Relaxed structures from a DFT study of Li on Ga's site in GaN (P63mc)

They can include metastable forms and reference structures, such as a clean host or a free molecule. Learned potentials proposed many of the starting structures, and made any amorphous part.

A periodic cell (Ga77LiN78, charge -2), relaxed in HSE06:
156
Lattice="11.1438 -2.7574 5.1846 -1.592 -8.2721 10.3692 6.3679 -5.5148 -10.3692" pbc="T T T"
N 7.963 -6.441 -8.413
Ga 6.367 -7.343 -7.785
N 6.365 -7.354 -5.825
N 9.546 -7.357 -5.823
N 12.714 -7.35 -5.82
N 4.761 -4.605 -5.81
Ga 6.368 -9.191 -5.183
Ga 4.774 -6.434 -5.184
Ga 7.957 -6.433 -5.187
Ga 11.14 -6.435 -5.187
N 6.374 -9.193 -3.242
N 9.554 -9.192 -3.231
N 12.735 -9.193 -3.232
N 15.916 -9.198 -3.229
N 4.776 -6.441 -3.226
N 7.959 -6.437 -3.228
N 11.139 -6.435 -3.229
N 3.182 -3.677 -3.227
N 6.366 -3.678 -3.241
Ga 7.955 -10.115 -2.588
Ga 11.145 -10.111 -2.593
Ga 14.334 -10.107 -2.598
Ga 6.368 -7.365 -2.583
Ga 9.55 -7.354 -2.591
Ga 12.742 -7.35 -2.598
Ga 15.949 -7.337 -2.617
Ga 4.778 -4.599 -2.597
Ga 7.956 -4.596 -2.6
Ga 4.778 -10.119 -2.545
N 6.446 -12.912 -0.664
N 4.778 -10.023 -0.664
N 7.968 -10.108 -0.638
N 11.148 -10.108 -0.637
N 14.326 -10.114 -0.64
N 9.557 -7.351 -0.636
N 12.734 -7.353 -0.638
N 3.17 -7.337 -0.634
N 6.386 -7.338 -0.633
N 4.782 -4.602 -0.639
N 7.966 -4.589 -0.644
N 11.146 -4.595 -0.644
N 3.193 -1.86 -0.634
Ga 7.928 -11.966 -0.011
Ga 11.15 -11.95 0.002
Ga 14.333 -11.952 0.003
Li 4.777 -11.95 -0.005
Ga 3.216 -9.215 -0.011
Ga 6.34 -9.215 -0.01
Ga 9.546 -9.196 -0.001
Ga 12.739 -9.191 0
Ga 4.778 -6.447 -0.007
Ga 7.962 -6.429 0.001
Ga 11.146 -6.432 0.001
Ga 14.33 -6.435 -0.001
Ga 3.188 -3.681 -0.002
Ga 6.37 -3.677 -0.002
Ga 1.59 -0.883 -0.011
N 14.325 -11.95 1.943
N 9.555 -3.68 1.942
N 9.553 -14.708 1.952
N 4.775 -11.95 2.044
N 7.967 -11.95 1.957
N 11.147 -11.948 1.956
N 3.18 -9.186 1.956
N 6.371 -9.187 1.957
N 9.554 -9.191 1.956
N 12.737 -9.192 1.955
N 1.59 -6.432 1.955
N 4.777 -6.434 1.953
N 7.962 -6.43 1.956
N 11.144 -6.435 1.954
N 3.187 -3.681 1.955
N 6.371 -3.676 1.954
Ga 6.338 -12.852 2.567
Ga 9.547 -12.866 2.587
Ga 12.743 -12.872 2.596
Ga 4.775 -10.146 2.567
Ga 7.952 -10.116 2.583
Ga 11.144 -10.112 2.592
Ga 14.329 -10.123 2.602
Ga 3.185 -7.361 2.586
Ga 6.369 -7.36 2.587
Ga 9.552 -7.352 2.591
Ga 12.736 -7.353 2.595
Ga 1.592 -4.594 2.59
Ga 4.78 -4.597 2.591
Ga 7.97 -4.589 2.6
Ga 11.144 -4.587 2.596
Ga 3.18 -1.834 2.587
Ga 6.375 -1.833 2.598
N 14.252 -15.668 4.52
N 9.553 -12.867 4.547
N 12.732 -12.866 4.546
N 1.592 -10.11 4.544
N 7.959 -10.111 4.546
N 11.14 -10.111 4.547
N 6.366 -7.356 4.547
N 9.552 -7.356 4.547
N 12.731 -7.352 4.549
N 3.182 -7.35 4.544
N 1.593 -4.595 4.541
N 4.776 -4.597 4.547
N 7.953 -4.615 4.55
N 11.143 -4.6 4.545
N 6.379 -12.876 4.558
N 4.773 -10.097 4.558
Ga 12.77 -14.722 5.173
Ga 4.774 -11.951 5.151
Ga 7.958 -11.953 5.179
Ga 11.152 -11.956 5.18
Ga 3.184 -9.191 5.184
Ga 6.361 -9.195 5.18
Ga 9.549 -9.194 5.18
Ga 12.734 -9.19 5.184
Ga 1.59 -6.433 5.186
Ga 4.775 -6.436 5.182
Ga 7.957 -6.436 5.182
Ga 11.142 -6.422 5.182
Ga 3.184 -3.677 5.184
Ga 6.376 -3.672 5.177
Ga 9.556 -3.637 5.173
N 12.728 -14.707 7.141
N 7.961 -11.947 7.139
N 11.143 -11.948 7.137
N 3.179 -9.189 7.142
N 6.368 -9.192 7.139
N 9.552 -9.192 7.135
N 1.595 -6.43 7.127
N 4.776 -6.435 7.137
N 7.959 -6.438 7.138
N 11.143 -6.435 7.138
Ga 9.553 -12.868 7.774
Ga 12.744 -12.873 7.768
Ga 1.583 -10.105 7.786
Ga 4.771 -10.113 7.77
Ga 7.96 -10.11 7.776
Ga 11.144 -10.112 7.775
Ga 6.367 -7.354 7.776
Ga 9.553 -7.352 7.775
Ga -0.006 -7.35 7.824
Ga 3.175 -7.349 7.786
N 4.778 -10.112 9.726
N 7.964 -10.107 9.725
N 11.144 -10.11 9.725
N 6.375 -7.353 9.726
N 9.555 -7.354 9.725
N 3.209 -7.349 9.735
Ga 7.964 -11.944 10.37
Ga 11.146 -11.947 10.371
Ga 3.179 -9.188 10.363
Ga 6.37 -9.192 10.37
Ga 9.554 -9.19 10.385
N 11.142 -11.953 12.312
N 6.365 -9.188 12.311
N 9.553 -9.192 12.317
Ga 7.967 -10.106 13.007
